Relaxed point defects in Li2Mg3Ge2Se8 (P21)

Each is one defect in a periodic cell, named by the atoms that it adds and removes. Nearby atoms may have rearranged, and its site needn't be the most stable one. Unless it was free, the lattice is the bulk crystal's, which may come from another functional.

Se in place of one Mg atom (Ge8Li8Mg11Se33, charge +1, atomic moments summing to 0.6 μB), loosely relaxed in r2SCAN:
60
Lattice="8.0132 -6.6254 0.1839 8.0132 6.6254 0.1839 0.2768 0 14.4823" pbc="T T T"
Li 2.04 -0.003 1.23
Li 5.98 -0.027 1.313
Se 5.918 -4.068 1.424
Li 10.059 -0.023 1.426
Se 5.918 2.532 1.368
Se 10.051 -4.076 1.529
Li 13.959 0.008 1.498
Se 10.103 2.523 1.5
Se 3.977 -0.918 2.467
Ge 11.99 -3.27 2.591
Se 11.991 -0.933 2.69
Ge 11.975 3.353 2.683
Mg 7.947 -3.267 2.812
Se 7.988 -0.707 2.8
Mg 7.988 3.301 2.75
Se 7.977 5.88 2.754
Se 4.111 2.498 4.707
Mg 4.032 -0.255 4.892
Ge 7.995 0.111 5.017
Mg 12.061 0.081 5.02
Se 12.118 2.664 4.957
Ge 8.018 6.492 5.018
Se 7.699 2.456 5.135
Se 7.832 -4.339 5.189
Se 10.018 -3.252 5.708
Se 1.845 -0.806 6.133
Se 6.177 -0.9 6.182
Se 14.097 -0.875 6.343
Mg 9.894 3.191 6.258
Se 9.888 -0.414 6.361
Se 6.403 -4.063 8.59
Se 6.406 2.569 8.602
Mg 6.391 -0.034 8.663
Se 10.161 2.384 8.715
Se 10.127 -4.368 8.83
Mg 14.376 -0.035 8.845
Se 8.534 -0.991 9.677
Se 8.506 5.67 9.697
Mg 4.238 -3.345 9.826
Ge 8.258 -3.33 9.885
Se 4.218 -0.733 9.899
Mg 4.233 3.257 9.858
Ge 8.281 3.318 9.852
Se 12.228 -0.768 10.086
Mg 0.338 -0.04 11.883
Mg 8.37 -0.045 12.037
Se 8.284 -4.09 12.122
Se 8.322 2.536 12.079
Ge 4.339 0.001 12.157
Se 4.293 2.351 12.224
Ge 12.351 -0.006 12.329
Se 12.32 2.344 12.365
Se 2.398 -0.799 13.27
Se 6.242 -0.789 13.333
Li 6.223 -3.326 13.412
Li 6.266 3.302 13.352
Li 10.302 -3.333 13.493
Se 10.41 -0.791 13.454
Se 14.241 -0.79 13.537
Li 10.333 3.283 13.486

Se in place of one Mg atom (Ge8Li8Mg11Se33, charge +3, atomic moments summing to 0.6 μB), loosely relaxed in r2SCAN:
60
Lattice="8.0132 -6.6254 0.1839 8.0132 6.6254 0.1839 0.2768 0 14.4823" pbc="T T T"
Li 2.057 0.076 1.115
Se 5.827 -4.033 1.427
Li 5.919 -0.024 1.403
Li 13.801 0.028 1.371
Se 5.714 2.59 1.37
Se 10.007 2.675 1.423
Se 9.936 -3.997 1.518
Li 9.956 0.007 1.498
Se 3.869 -0.88 2.51
Se 7.93 3.518 2.603
Se 11.929 -0.889 2.716
Ge 11.94 3.412 2.742
Se 7.905 5.894 2.691
Ge 11.79 -3.223 2.766
Mg 7.846 -3.117 2.827
Se 7.897 -0.484 2.979
Se 3.979 2.625 4.795
Mg 3.981 0.029 4.87
Se 11.868 2.559 4.925
Se 7.655 -4.266 5.109
Mg 11.93 -0.041 5.093
Ge 7.873 -0.062 5.314
Ge 15.922 0.022 5.262
Se 7.474 2.385 5.946
Se 1.794 -0.673 6.073
Se 5.959 -1.09 6.202
Mg 9.803 -3.413 6.267
Se 14.058 -0.938 6.344
Mg 9.917 3.397 6.328
Se 9.814 -0.8 6.399
Se 6.747 2.27 8.247
Se 6.532 -4.085 8.593
Se 10.469 2.341 8.613
Se 10.209 -4.374 8.651
Mg 6.454 -0.441 8.654
Mg 14.446 -0.049 8.793
Se 8.59 5.587 9.592
Se 8.642 -1.063 9.725
Ge 8.605 3.245 9.693
Mg 4.422 -3.384 9.89
Ge 8.399 -3.403 9.879
Mg 12.141 -3.308 9.905
Se 4.274 -0.795 9.901
Se 12.317 -0.759 10.058
Mg 0.448 -0.078 11.8
Se 8.328 2.436 11.861
Se 4.441 2.342 12.03
Se 8.416 -4.135 12.106
Mg 8.465 -0.15 12.072
Ge 4.441 -0.017 12.125
Ge 12.434 -0.043 12.335
Se 12.382 2.312 12.424
Se 2.485 -0.788 13.227
Li 6.345 3.323 13.238
Li 10.295 3.326 13.255
Li 10.468 -3.358 13.449
Li 6.33 -3.296 13.379
Se 6.315 -0.729 13.396
Se 10.514 -0.806 13.502
Se 14.361 -0.802 13.489

Se in place of one Mg atom (Ge8Li8Mg11Se33, charge -1, atomic moments summing to 0.6 μB), loosely relaxed in r2SCAN:
60
Lattice="8.0132 -6.6254 0.1839 8.0132 6.6254 0.1839 0.2768 0 14.4823" pbc="T T T"
Li 2.02 0.078 1.18
Se 5.842 -4.069 1.294
Li 5.917 0.074 1.286
Se 5.828 2.596 1.346
Se 10.007 2.552 1.369
Se 10.018 -4.038 1.48
Li 10.152 -0.005 1.615
Li 13.753 0.003 1.699
Se 3.934 -0.91 2.352
Ge 11.897 3.351 2.613
Se 7.972 5.883 2.627
Mg 7.857 -3.343 2.726
Ge 11.913 -3.213 2.713
Se 7.91 -0.756 2.672
Mg 7.919 3.285 2.687
Se 11.922 -0.951 3.071
Mg 4.045 -0.111 4.732
Se 12.049 2.434 4.72
Se 4.039 2.454 4.727
Ge 8.103 -6.616 4.851
Ge 7.965 -0.008 4.905
Se 7.766 -4.303 5.113
Se 7.797 2.348 5.063
Se 1.896 -0.824 5.972
Mg 9.951 -3.381 6.149
Se 6.101 -0.938 6.1
Mg 10.024 3.178 6.05
Se 9.714 -0.798 6.288
Se 14.494 -1.248 6.382
Se 12.448 -0.193 6.788
Mg 6.387 -0.038 8.538
Se 6.419 2.577 8.55
Se 10.184 -4.209 8.642
Se 6.439 -4.064 8.56
Se 10.185 2.45 8.612
Mg 14.299 -0.04 8.849
Se 8.493 -0.94 9.691
Se 8.461 5.703 9.696
Ge 8.312 -3.301 9.809
Se 4.25 -0.754 9.849
Mg 4.238 3.316 9.763
Ge 8.306 3.34 9.781
Mg 12.268 3.256 9.97
Se 12.219 -0.726 10.216
Mg 0.314 -0.009 11.891
Se 8.341 2.58 12.021
Se 8.347 -4.047 12.053
Ge 4.363 0.039 12.084
Mg 8.401 -0.004 12.064
Se 4.32 2.393 12.125
Ge 12.36 0.022 12.444
Se 12.342 2.386 12.353
Se 2.422 -0.744 13.211
Se 6.246 -0.73 13.307
Li 6.272 -3.278 13.362
Li 6.26 3.336 13.373
Li 10.345 3.34 13.447
Li 10.359 -3.294 13.513
Se 10.405 -0.735 13.557
Se 14.259 -0.735 13.641

Se in place of one Ge atom (Ge7Li8Mg12Se33, charge +2), loosely relaxed in r2SCAN:
60
Lattice="8.0132 -6.6254 0.1839 8.0132 6.6254 0.1839 0.2768 0 14.4823" pbc="T T T"
Li 2.006 0.041 1.19
Li 5.898 0.003 1.219
Li 10.209 0.044 1.301
Se 5.678 2.504 1.419
Se 5.819 -4.113 1.487
Li 13.896 -0.049 1.46
Se 9.98 2.567 1.459
Se 9.84 -4.059 1.625
Se 3.946 -0.926 2.415
Se 8.054 -0.502 2.56
Se 11.968 -0.987 2.711
Ge 11.849 3.35 2.664
Ge 11.79 -3.337 2.772
Mg 7.763 -3.023 2.798
Mg 7.8 3.079 2.754
Se 7.947 5.708 2.776
Mg 3.89 -0.131 4.767
Ge 8.19 0.112 4.815
Se 3.724 2.47 4.838
Se 11.926 2.683 4.944
Mg 12.114 0.115 4.957
Se 16.017 0.037 5.116
Se 7.569 2.349 5.179
Se 7.35 -3.258 5.378
Se 6.415 -1.145 5.939
Se 1.736 -0.862 6.103
Se 14.18 -0.911 6.296
Se 9.976 -0.456 6.259
Mg 9.759 3.072 6.304
Mg 9.787 -3.035 6.391
Se 10.203 -4.246 8.649
Se 6.487 2.48 8.595
Se 6.478 -4.075 8.657
Se 10.225 2.36 8.742
Mg 6.497 -0.104 8.842
Mg 14.488 -0.028 8.897
Se 8.67 -1.016 9.692
Se 8.602 5.612 9.679
Mg 4.293 3.217 9.81
Mg 4.3 -3.386 9.876
Ge 8.371 -3.361 9.905
Se 4.274 -0.787 9.875
Ge 8.342 3.265 9.887
Se 12.333 -0.803 10.046
Mg 0.459 -0.071 11.867
Se 8.402 -4.125 12.124
Mg 8.497 -0.068 12.069
Ge 4.431 -0.031 12.138
Se 8.358 2.506 12.115
Se 4.351 2.314 12.178
Ge 12.464 -0.054 12.307
Se 12.394 2.293 12.4
Se 2.5 -0.834 13.258
Se 6.336 -0.836 13.301
Li 6.315 -3.388 13.432
Se 10.543 -0.877 13.423
Li 6.268 3.268 13.402
Se 14.36 -0.826 13.512
Li 10.386 3.26 13.458
Li 10.395 -3.42 13.575

Se in place of one Ge atom (Ge7Li8Mg12Se33, charge +1, atomic moments summing to 0.6 μB), relaxed in r2SCAN:
60
Lattice="8.0132 -6.6254 0.1839 8.0132 6.6254 0.1839 0.2768 0 14.4823" pbc="T T T"
Li 2.023 -0.001 1.201
Li 5.897 -0.012 1.315
Se 5.852 -4.058 1.434
Li 10.085 0.019 1.377
Li 13.874 0.024 1.435
Se 5.813 2.527 1.412
Se 10.028 2.568 1.495
Se 9.982 -4.087 1.565
Se 3.917 -0.917 2.512
Ge 11.898 -3.318 2.734
Se 11.964 -0.963 2.67
Se 7.993 -0.634 2.705
Ge 11.908 3.357 2.701
Se 7.909 5.824 2.679
Mg 7.885 -3.19 2.797
Mg 7.885 3.21 2.792
Se 3.967 2.553 4.81
Mg 4.09 -0.062 4.879
Se 8.06 -6.525 4.955
Mg 12.065 0.034 4.977
Ge 8.077 0.051 4.962
Se 12.025 2.615 4.956
Se 7.727 2.376 5.185
Se 7.621 -3.912 5.256
Se 6.244 -1.007 6.107
Se 1.906 -0.762 6.189
Mg 9.894 -3.226 6.3
Se 14.204 -0.901 6.301
Se 9.938 -0.634 6.27
Mg 9.881 3.22 6.274
Se 6.428 -4.077 8.625
Mg 6.423 -0.092 8.631
Se 6.432 2.526 8.579
Se 10.182 -4.251 8.68
Se 10.186 2.375 8.708
Mg 14.425 -0.035 8.87
Se 8.553 -0.986 9.69
Se 8.543 5.63 9.681
Mg 4.259 3.23 9.822
Ge 8.32 -3.333 9.861
Se 4.258 -0.77 9.879
Ge 8.297 3.28 9.851
Mg 12.264 3.26 10.029
Se 12.26 -0.789 10.052
Mg 0.394 -0.052 11.861
Se 8.354 -4.102 12.091
Mg 8.396 -0.059 12.056
Ge 4.386 -0.019 12.132
Se 8.336 2.519 12.084
Se 4.326 2.33 12.187
Ge 12.394 -0.031 12.303
Se 12.351 2.319 12.376
Se 2.443 -0.82 13.241
Se 6.269 -0.807 13.341
Li 6.277 -3.354 13.397
Se 10.461 -0.827 13.428
Li 6.266 3.268 13.395
Li 10.358 -3.374 13.535
Se 14.29 -0.814 13.5
Li 10.355 3.266 13.478

Li in place of one Se atom (Ge8Li9Mg12Se31, charge +1), relaxed in r2SCAN:
60
Lattice="8.0132 -6.6254 0.1839 8.0132 6.6254 0.1839 0.2768 0 14.4823" pbc="T T T"
Se 5.903 -4.029 1.281
Li 9.942 -0.006 1.308
Li 14.002 0.11 1.336
Li 1.99 0.169 1.259
Li 5.84 0.167 1.311
Se 10.075 2.521 1.353
Se 5.779 2.73 1.458
Se 10.14 -3.879 1.616
Se 3.901 -0.96 2.439
Mg 7.959 3.316 2.616
Ge 11.949 3.318 2.57
Se 7.919 -0.712 2.686
Se 7.848 5.909 2.693
Mg 7.931 -3.312 2.754
Ge 11.964 -2.79 2.844
Mg 11.998 -0.323 4.691
Se 12.092 2.318 4.714
Mg 4.003 -0.012 4.784
Se 3.99 2.556 4.819
Ge 7.986 -0.018 4.926
Se 7.991 2.363 4.997
Se 7.767 -4.274 5.127
Ge 16.009 0.016 5.114
Se 1.832 -0.801 5.99
Se 6.106 -0.861 6.1
Se 9.893 -0.795 6.099
Mg 10.1 3.213 6.149
Li 5.995 3.26 6.209
Mg 9.877 -3.409 6.276
Se 14.052 -0.811 6.27
Se 6.42 -3.994 8.552
Mg 6.355 -0.097 8.609
Se 10.183 2.41 8.625
Se 6.375 2.529 8.623
Se 10.158 -4.245 8.711
Mg 14.347 0.042 8.778
Se 8.526 -0.936 9.635
Se 8.487 5.716 9.598
Mg 4.238 -3.324 9.791
Ge 8.294 -3.285 9.841
Ge 8.322 3.369 9.767
Se 4.204 -0.726 9.895
Mg 12.205 -3.308 10.021
Se 12.22 -0.712 10.02
Mg 0.372 0.002 11.815
Mg 8.378 0.017 12
Se 8.336 2.603 11.994
Se 8.326 -4.041 12.073
Ge 4.354 0.061 12.137
Se 4.312 2.409 12.185
Ge 12.373 0.04 12.265
Se 12.347 2.388 12.326
Li 6.267 -3.227 13.322
Se 2.405 -0.71 13.264
Se 6.262 -0.683 13.34
Se 10.443 -0.776 13.386
Li 6.268 3.295 13.416
Li 10.347 3.369 13.4
Se 14.254 -0.776 13.459
Li 10.345 -3.34 13.574

Li in place of one Se atom (Ge8Li9Mg12Se31, charge +3), loosely relaxed in r2SCAN:
60
Lattice="8.0132 -6.6254 0.1839 8.0132 6.6254 0.1839 0.2768 0 14.4823" pbc="T T T"
Li 2.166 0.057 1.164
Li 10.336 -0.267 1.265
Li 6.032 -0.006 1.318
Li 13.988 0.16 1.332
Se 5.994 -3.955 1.406
Se 5.954 2.549 1.421
Se 10.123 -4.025 1.6
Se 10.243 2.345 1.712
Se 4.03 -0.872 2.538
Ge 4.092 -3.219 2.601
Ge 12.054 -3.249 2.713
Se 12.263 -0.93 2.75
Mg 8.045 3.207 2.74
Se 8.037 5.833 2.662
Mg 8.001 -3.185 2.802
Se 8.101 -0.593 2.908
Mg 10.693 0.537 4.045
Ge 0.668 0.229 4.396
Se 4.021 2.625 4.839
Mg 4.106 0.02 4.893
Se 12.147 2.477 4.965
Se 7.86 -4.335 5.126
Ge 7.86 -0.005 5.2
Se 7.966 2.414 5.16
Se 1.86 -0.684 6.123
Se 9.866 -0.591 6.236
Mg 9.906 -3.199 6.328
Se 6.015 -0.938 6.286
Li 5.984 3.297 6.255
Mg 10.113 3.299 6.308
Se 6.375 -3.998 8.525
Se 6.336 2.616 8.629
Se 10.147 -4.214 8.679
Mg 6.323 -0.01 8.743
Se 10.168 2.397 8.715
Se 8.514 -0.917 9.649
Mg 14.363 0.266 9.603
Se 8.56 5.712 9.642
Ge 8.266 -3.26 9.801
Ge 8.305 3.365 9.825
Mg 4.219 -3.293 9.856
Se 4.177 -0.707 9.934
Mg 4.152 3.279 9.905
Se 12.129 -0.74 10.099
Mg 0.442 -0.075 11.895
Se 8.265 -4.111 12.004
Mg 8.309 -0.005 12.015
Se 8.269 2.574 12.032
Ge 4.338 -0.006 12.194
Se 4.279 2.341 12.24
Ge 12.277 -0.012 12.355
Se 12.292 2.338 12.378
Se 2.415 -0.858 13.317
Li 6.239 -3.307 13.356
Se 6.243 -0.778 13.355
Se 10.327 -0.833 13.409
Li 6.226 3.306 13.394
Li 10.26 -3.395 13.496
Se 14.234 -0.787 13.458
Li 10.298 3.195 13.547

Li in place of one Se atom (Ge8Li9Mg12Se31, charge -1), relaxed in r2SCAN:
60
Lattice="8.0132 -6.6254 0.1839 8.0132 6.6254 0.1839 0.2768 0 14.4823" pbc="T T T"
Li 4.387 0.872 0.46
Se 8.714 1.85 0.73
Li 10.78 0.575 0.958
Se 5.56 -4.33 1.35
Se 10.056 -4.22 1.486
Li 13.734 -0.292 1.608
Se 5.699 2.765 1.597
Li 2.223 -0.199 1.662
Li 6.879 0.342 1.965
Se 4.512 -0.782 2.545
Mg 7.749 -4.545 2.596
Mg 8.097 3.268 2.706
Se 11.618 -0.854 2.843
Ge 11.676 3.417 2.798
Se 7.944 5.943 2.816
Ge 11.74 -3.205 2.886
Ge 7.955 -0.057 4.707
Mg 4.125 0.089 4.897
Se 3.955 2.686 4.926
Se 7.836 -4.249 5.106
Se 7.905 2.437 5.055
Se 12.233 2.657 5.092
Mg 11.93 0.112 5.216
Ge 16.018 0.016 5.339
Se 1.922 -0.747 6.047
Se 6.099 -0.775 6.246
Mg 10.008 3.235 6.181
Mg 9.851 -3.161 6.348
Se 14.112 -0.864 6.417
Se 9.741 -0.621 6.365
Se 6.545 2.601 8.515
Se 6.591 -3.984 8.643
Mg 6.59 -0.007 8.6
Se 10.306 2.447 8.655
Se 10.271 -4.134 8.774
Mg 14.549 0.04 8.821
Se 8.653 5.732 9.703
Mg 4.354 -3.359 9.811
Mg 4.424 3.272 9.838
Ge 8.416 3.361 9.76
Se 4.379 -0.754 9.886
Ge 8.418 -3.247 9.985
Se 8.57 -0.894 9.985
Se 12.419 -0.75 10.045
Mg 0.519 -0.088 11.933
Se 8.458 2.655 11.99
Ge 4.517 -0.069 12.115
Se 8.408 -4.123 12.188
Se 4.523 2.304 12.231
Ge 12.555 -0.047 12.29
Mg 8.534 0.12 12.388
Se 12.397 2.318 12.374
Se 10.696 -0.928 13.429
Se 2.601 -0.791 13.381
Li 6.3 -3.353 13.513
Li 10.472 -3.445 13.49
Se 6.321 -0.738 13.501
Se 14.41 -0.829 13.557
Li 6.542 3.205 13.557
Li 10.341 3.232 13.563

Li in place of one Se atom (Ge8Li9Mg12Se31, charge -3), loosely relaxed in r2SCAN:
60
Lattice="8.0132 -6.6254 0.1839 8.0132 6.6254 0.1839 0.2768 0 14.4823" pbc="T T T"
Li 4.136 1.09 0.488
Se 8.568 1.974 0.708
Se 9.936 -4.31 1.169
Li 10.287 0.346 1.161
Se 5.738 -4.13 1.366
Li 2.134 -0.178 1.582
Li 13.712 -0.071 1.562
Li 6.601 0.483 1.766
Se 5.431 2.823 1.755
Mg 7.893 -4.541 2.538
Se 4.405 -0.717 2.591
Mg 7.755 3.266 2.733
Se 11.7 -0.699 2.79
Ge 11.761 3.398 2.809
Se 7.931 5.92 2.837
Ge 11.394 -3.202 3.228
Ge 8.169 -0.211 4.684
Ge 0.115 0.008 4.972
Mg 4.298 0.147 5.023
Se 8.13 2.293 5.003
Se 8.124 -4.261 5.066
Mg 12.027 0.164 5.115
Se 12.415 2.696 5.122
Se 4.47 2.57 5.635
Se 2.019 -0.807 6.051
Mg 10.158 3.207 6.144
Se 6.292 -0.979 6.199
Mg 10.201 -3.262 6.332
Se 14.197 -0.817 6.391
Se 9.947 -0.707 6.372
Se 6.52 2.65 8.382
Mg 6.578 0.032 8.471
Se 6.516 -4.006 8.618
Se 10.303 2.434 8.645
Se 10.188 -4.161 8.822
Mg 14.526 0.029 8.808
Mg 4.392 3.234 9.745
Ge 8.377 3.35 9.726
Se 8.625 5.74 9.703
Mg 4.316 -3.362 9.811
Se 8.499 -0.887 9.945
Se 4.404 -0.757 9.851
Ge 8.336 -3.253 9.965
Se 12.399 -0.773 10.061
Mg 0.467 -0.084 11.935
Se 8.422 2.66 11.974
Ge 4.493 -0.052 12.085
Se 8.329 -4.111 12.17
Se 4.556 2.317 12.174
Ge 12.52 -0.057 12.314
Mg 8.467 0.133 12.332
Se 12.396 2.314 12.379
Se 2.584 -0.855 13.288
Li 10.439 -3.434 13.361
Se 10.612 -0.908 13.4
Li 6.298 -3.295 13.516
Se 6.281 -0.691 13.508
Se 14.371 -0.858 13.572
Li 10.336 3.168 13.559
Li 6.616 3.103 13.79

Li in place of one Se atom (Ge8Li9Mg12Se31, charge +2, atomic moments summing to 0.6 μB), loosely relaxed in r2SCAN:
60
Lattice="8.0132 -6.6254 0.1839 8.0132 6.6254 0.1839 0.2768 0 14.4823" pbc="T T T"
Li 2.046 -0.008 1.225
Li 10.324 -0.299 1.265
Se 6.026 -3.946 1.392
Li 6.015 -0.038 1.351
Li 14.046 0.144 1.402
Se 5.928 2.508 1.434
Se 10.091 -4.037 1.601
Se 10.245 2.325 1.7
Ge 4.111 -3.244 2.587
Se 4.005 -0.904 2.55
Ge 12.03 -3.274 2.726
Mg 8.04 3.283 2.709
Se 7.937 5.816 2.654
Se 12.229 -0.953 2.754
Mg 7.988 -3.206 2.895
Se 8.102 -0.613 2.894
Mg 10.66 0.562 4.031
Ge 1.103 0.396 4.128
Se 4.029 2.603 4.851
Mg 4.016 -0.032 4.955
Se 12.178 2.455 4.95
Se 7.832 -4.377 5.147
Se 8.034 2.397 5.125
Ge 7.894 -0.004 5.187
Se 1.83 -0.723 6.138
Se 9.893 -0.612 6.229
Li 6.024 3.364 6.204
Mg 9.837 -3.227 6.264
Se 6.039 -0.903 6.273
Mg 10.152 3.364 6.288
Se 6.363 -3.972 8.547
Se 6.338 2.624 8.63
Se 10.14 -4.182 8.674
Mg 6.321 -0.007 8.719
Se 10.16 2.403 8.713
Mg 14.382 0.278 9.576
Se 8.503 -0.906 9.661
Se 8.559 5.715 9.657
Ge 8.269 -3.255 9.816
Ge 8.304 3.368 9.827
Mg 4.196 -3.285 9.863
Se 4.177 -0.697 9.936
Mg 12.16 -3.338 10.086
Se 12.151 -0.726 10.084
Mg 0.441 -0.086 11.913
Se 8.234 -4.121 12.017
Mg 8.317 0.023 12.022
Se 8.255 2.599 12.052
Ge 4.341 -0.001 12.197
Se 4.248 2.349 12.247
Ge 12.292 -0.011 12.349
Se 12.27 2.34 12.386
Se 2.431 -0.857 13.326
Se 6.255 -0.767 13.349
Li 6.219 -3.302 13.371
Se 10.338 -0.853 13.379
Li 6.192 3.309 13.435
Li 10.227 -3.418 13.524
Se 14.229 -0.778 13.479
Li 10.29 3.193 13.585

Li in place of one Se atom (Ge8Li9Mg12Se31, charge -2, atomic moments summing to 0.6 μB), relaxed in r2SCAN:
60
Lattice="8.0132 -6.6254 0.1839 8.0132 6.6254 0.1839 0.2768 0 14.4823" pbc="T T T"
Li 4.151 1.04 0.461
Se 8.631 1.956 0.697
Li 10.408 0.381 1.107
Se 9.936 -4.327 1.287
Se 5.671 -4.232 1.348
Li 2.149 -0.226 1.62
Li 13.716 -0.174 1.576
Se 5.534 2.827 1.639
Li 6.648 0.441 1.696
Se 4.449 -0.749 2.531
Mg 7.812 -4.564 2.576
Mg 7.859 3.259 2.719
Ge 11.74 3.383 2.794
Se 11.679 -0.709 2.864
Se 7.922 5.919 2.857
Ge 11.546 -3.176 3.046
Ge 8.09 -0.136 4.702
Mg 4.218 0.131 4.911
Se 8.02 2.366 5.045
Se 8.001 -4.242 5.092
Se 12.349 2.698 5.121
Ge 8.082 -6.602 5.173
Mg 11.994 0.161 5.214
Se 4.201 2.681 5.155
Se 2.001 -0.754 6.051
Mg 10.098 3.252 6.136
Se 6.185 -0.843 6.22
Mg 10.036 -3.205 6.385
Se 14.172 -0.839 6.427
Se 9.854 -0.655 6.41
Mg 6.592 -0.005 8.548
Se 6.53 2.609 8.499
Se 6.572 -3.995 8.624
Se 10.307 2.449 8.629
Se 10.259 -4.172 8.827
Mg 14.535 0.035 8.829
Ge 8.415 3.359 9.735
Se 8.642 5.735 9.705
Mg 4.343 -3.367 9.803
Se 4.403 -0.76 9.88
Mg 4.417 3.258 9.855
Ge 8.392 -3.26 9.981
Se 8.549 -0.903 9.96
Se 12.408 -0.764 10.067
Mg 0.5 -0.099 11.945
Se 8.46 2.648 11.964
Ge 4.519 -0.073 12.115
Se 8.375 -4.13 12.179
Se 4.552 2.299 12.249
Ge 12.545 -0.052 12.316
Mg 8.507 0.115 12.345
Se 12.418 2.315 12.369
Se 2.606 -0.847 13.331
Li 10.447 -3.448 13.433
Se 10.651 -0.926 13.415
Li 6.316 -3.328 13.519
Se 6.324 -0.725 13.508
Li 10.363 3.19 13.544
Se 14.395 -0.862 13.565
Li 6.631 3.124 13.69

Li in place of one Ge atom (Ge7Li9Mg12Se32, charge -3), relaxed in r2SCAN:
60
Lattice="8.0132 -6.6254 0.1839 8.0132 6.6254 0.1839 0.2768 0 14.4823" pbc="T T T"
Li 1.951 -0.028 1.315
Se 5.893 -4.076 1.366
Li 5.946 -0.051 1.39
Se 5.855 2.477 1.362
Se 10.024 -4.078 1.461
Li 10.012 -0.052 1.493
Se 10.061 2.479 1.469
Li 13.99 -0.026 1.591
Se 3.943 -0.978 2.47
Se 7.94 5.884 2.579
Ge 11.93 -3.337 2.676
Se 11.959 -0.981 2.668
Se 7.947 -0.801 2.739
Ge 11.95 3.293 2.677
Mg 7.927 3.442 2.7
Mg 7.921 -3.431 2.944
Se 4.054 2.51 4.707
Mg 3.882 -0.107 4.887
Se 12.107 2.508 4.892
Ge 8.016 0.036 4.969
Mg 12.131 -0.096 5.085
Se 7.893 2.396 5.066
Se 7.792 -4.209 5.23
Li 15.981 -0.091 5.265
Mg 9.868 -3.323 6.107
Se 6.094 -0.793 6.118
Se 9.875 -0.697 6.234
Mg 10.01 3.36 6.21
Se 2.016 -0.824 6.298
Se 13.861 -1.079 6.533
Se 6.448 -4.021 8.614
Mg 6.389 -0.058 8.552
Mg 14.443 -0.014 8.646
Se 6.487 2.534 8.61
Se 10.195 -4.171 8.675
Se 10.181 2.345 8.736
Se 8.507 -0.926 9.718
Mg 4.288 3.354 9.713
Mg 4.248 -3.35 9.797
Ge 8.33 -3.288 9.842
Se 8.481 5.686 9.766
Se 4.228 -0.74 9.857
Ge 8.334 3.33 9.858
Se 12.311 -0.69 10.081
Mg 0.326 -0.028 11.937
Se 8.355 -4.061 12.097
Ge 4.364 0.025 12.094
Mg 8.369 0.006 12.074
Se 4.349 2.391 12.095
Se 8.348 2.585 12.125
Ge 12.363 0.013 12.325
Se 12.33 2.383 12.361
Se 6.242 -0.762 13.332
Se 2.447 -0.739 13.264
Li 6.266 -3.324 13.411
Se 10.414 -0.781 13.449
Li 6.245 3.317 13.431
Li 10.389 -3.34 13.508
Se 14.223 -0.751 13.582
Li 10.369 3.331 13.554

Li in place of one Ge atom (Ge7Li9Mg12Se32, charge -2, atomic moments summing to 0.6 μB), relaxed in r2SCAN:
60
Lattice="8.0132 -6.6254 0.1839 8.0132 6.6254 0.1839 0.2768 0 14.4823" pbc="T T T"
Li 1.954 -0.024 1.3
Se 5.866 -4.087 1.367
Li 5.951 -0.019 1.364
Se 5.875 2.522 1.381
Se 10.037 -4.077 1.472
Li 10.018 -0.026 1.484
Se 10.042 2.519 1.498
Li 13.985 -0.044 1.569
Se 3.955 -0.956 2.462
Ge 11.937 -3.309 2.676
Se 11.955 -0.957 2.685
Se 7.948 -0.799 2.738
Ge 11.943 3.319 2.682
Mg 7.92 3.493 2.73
Se 7.937 5.966 2.663
Mg 7.904 -3.405 2.851
Se 4.029 2.503 4.702
Mg 3.904 -0.115 4.875
Se 12.137 2.543 4.913
Ge 8.005 0.058 4.955
Mg 12.108 -0.068 5.093
Se 7.888 2.414 5.079
Se 7.935 -4.397 5.158
Li 7.811 6.215 5.167
Se 6.122 -0.859 6.097
Mg 9.948 -3.287 6.197
Se 9.847 -0.691 6.22
Mg 10.009 3.39 6.221
Se 1.978 -0.759 6.266
Se 13.747 -1.11 6.605
Se 6.476 -4.027 8.564
Mg 6.39 -0.07 8.553
Se 6.495 2.523 8.602
Se 10.217 -4.183 8.68
Mg 14.398 -0.03 8.706
Se 10.201 2.371 8.701
Se 8.513 -0.926 9.704
Mg 4.313 3.361 9.718
Se 8.474 5.676 9.742
Mg 4.271 -3.358 9.788
Ge 8.345 -3.283 9.831
Ge 8.343 3.32 9.849
Se 4.236 -0.751 9.859
Se 12.276 -0.686 10.111
Mg 0.332 -0.031 11.912
Se 8.348 -4.062 12.075
Ge 4.366 0.029 12.094
Mg 8.376 0.004 12.068
Se 4.342 2.391 12.097
Se 8.361 2.58 12.11
Ge 12.361 0.02 12.349
Se 12.341 2.387 12.358
Se 6.246 -0.751 13.331
Se 2.442 -0.735 13.257
Li 6.271 -3.307 13.399
Li 6.249 3.31 13.41
Li 10.38 -3.331 13.498
Se 10.412 -0.768 13.472
Li 10.376 3.336 13.544
Se 14.236 -0.756 13.573
